Relaxed structures: Pnnm CuSe2(101) on F-43m AlSb(100)

1 cell of CuSe2(101) on 2 of AlSb(100), with [10-1] along [001]; the film is strained by −0.5% and −1.3% in the plane and +1.5% along its normal. The learned potential PET-MAD placed the film on the substrate, for up to three pairs of terminations. DFT then relaxed up to 6 Å on each side of the interface, with the rest of the substrate held and the rest of the film rigid, and the same atoms of each slab alone.

The interface (16 Al, 8 Cu, 16 Sb and 16 Se atoms), relaxed in r2SCAN+rVV10:
56
Lattice="4.3594 4.3594 0 -4.3594 4.3594 0 0 0 48" pbc="T T F"
Sb -1.899 4.371 6.533
Sb 1.915 4.372 6.527
Al 0.007 0.039 7.265
Al -2.176 2.189 8.113
Al -2.163 6.553 8.113
Sb 0.01 2.143 9.705
Sb 0.01 6.577 9.711
Al 0 0 11.243
Al 0 4.359 11.243
Sb -2.18 4.359 12.784
Sb 2.18 4.359 12.784
Al -2.18 2.18 14.326
Al 2.18 2.18 14.326
Sb 0 2.18 15.867
Sb 0 6.539 15.867
Al 0 0 17.408
Al 0 4.359 17.408
Sb -2.18 4.359 18.95
Sb 2.18 4.359 18.95
Al -2.18 2.18 20.491
Al 2.18 2.18 20.491
Sb 0 2.18 22.032
Sb 0 6.539 22.032
Al 0 0 23.573
Al 0 4.359 23.573
Sb -2.185 4.366 25.049
Sb 2.191 4.394 25.173
Al 2.1 2.123 26.617
Al -2.117 2.295 26.685
Sb -0.021 6.264 28.093
Sb 0.029 2.171 28.274
Al 1.051 4.237 29.596
Se 3.55 3.831 29.707
Se -2.65 5.806 31.316
Se 0.995 4.926 31.823
Cu -0.516 6.853 31.813
Cu -0.15 2.879 32.218
Se -2.56 3.651 32.303
Se -1.061 7.266 34.169
Se -0.039 1.818 34.325
Cu -3.197 3.96 34.767
Cu 1.089 3.955 34.872
Se -1.062 5.161 35.239
Se 2.228 6.127 35.384
Se 1.55 3.345 37.289
Se -3.842 4.375 37.295
Cu -1.704 5.54 37.911
Cu 2.717 5.488 37.914
Se -0.546 3.332 38.337
Se 0.502 6.634 38.336
Se 3.119 4.893 40.477
Se -2.295 5.943 40.476
Cu -0.175 2.823 40.72
Cu -0.006 7.007 40.72
Se -2.325 3.816 41.506
Se 0.991 4.862 41.506

The strained slab of Pnnm CuSe2(101) alone (8 Cu and 16 Se atoms), relaxed in r2SCAN+rVV10:
24
Lattice="4.3594 4.3594 0 -4.3594 4.3594 0 0 0 24" pbc="T T F"
Se 2.841 4.64 6.846
Se -2.57 5.691 6.846
Cu -0.361 2.313 7.619
Cu -0.538 6.848 7.618
Se -2.594 3.566 7.888
Se 0.716 4.615 7.889
Se 0.024 1.833 10.008
Se -1.015 7.231 10.008
Cu -3.165 3.957 10.409
Cu 1.109 4.044 10.408
Se -1.065 5.14 11.053
Se 2.294 6.144 11.055
Se 1.545 3.359 12.956
Se -3.847 4.389 12.962
Cu 2.712 5.503 13.581
Cu -1.709 5.555 13.577
Se -0.551 3.346 14.003
Se 0.497 6.649 14.003
Se 3.114 4.907 16.143
Se -2.3 5.957 16.143
Cu -0.18 2.837 16.386
Cu -0.011 7.021 16.386
Se -2.33 3.83 17.172
Se 0.986 4.877 17.172

The interface (16 Al, 8 Cu, 16 Sb and 16 Se atoms), relaxed in r2SCAN+rVV10:
56
Lattice="4.3594 4.3594 0 -4.3594 4.3594 0 0 0 50.4" pbc="T T F"
Sb 2.084 4.363 6.859
Al 2.192 2.814 8.874
Al 2.196 5.917 8.868
Sb 0.013 2.181 10.269
Sb 0.017 6.556 10.263
Al -4.339 4.366 11.826
Al -0.022 4.369 11.814
Sb -2.18 4.359 13.354
Sb 2.18 4.359 13.354
Al -2.18 2.18 14.895
Al 2.18 2.18 14.895
Sb 0 2.18 16.436
Sb 0 6.539 16.436
Al 0 0 17.978
Al 0 4.359 17.978
Sb -2.18 4.359 19.519
Sb 2.18 4.359 19.519
Al -2.18 2.18 21.06
Al 2.18 2.18 21.06
Sb 0 2.18 22.601
Sb 0 6.539 22.601
Al 0 0 24.143
Al 0 4.359 24.143
Sb -2.18 4.359 25.684
Sb 2.18 4.359 25.684
Al -2.161 2.192 27.238
Al 2.149 2.172 27.21
Sb -0.027 6.53 28.707
Sb 0.014 2.182 28.805
Al 4.205 4.305 30.278
Al 0.214 4.411 30.296
Se 2.216 4.605 31.597
Sb -2.168 4.212 31.719
Se 1.182 1.958 32.989
Cu -1.628 3.571 34.176
Cu -1.246 6.94 34.266
Se -3.884 4.253 34.416
Se 0.173 5.075 34.468
Se -1.111 2.509 36.272
Se 2.308 3.468 36.383
Cu 0.088 0.272 36.885
Cu 0.079 4.641 36.883
Se -2.128 5.792 37.52
Se 1.232 6.806 37.467
Se -0.532 0.727 39.344
Se 0.501 4.056 39.338
Cu 1.606 1.892 39.959
Cu 1.667 6.2 39.963
Se -1.596 4.043 40.386
Se -0.547 7.346 40.385
Se 1.014 2.295 42.525
Se 2.069 5.604 42.525
Cu 3.304 3.359 42.768
Cu -1.225 3.534 42.768
Se -3.375 4.527 43.554
Se -0.058 5.574 43.554
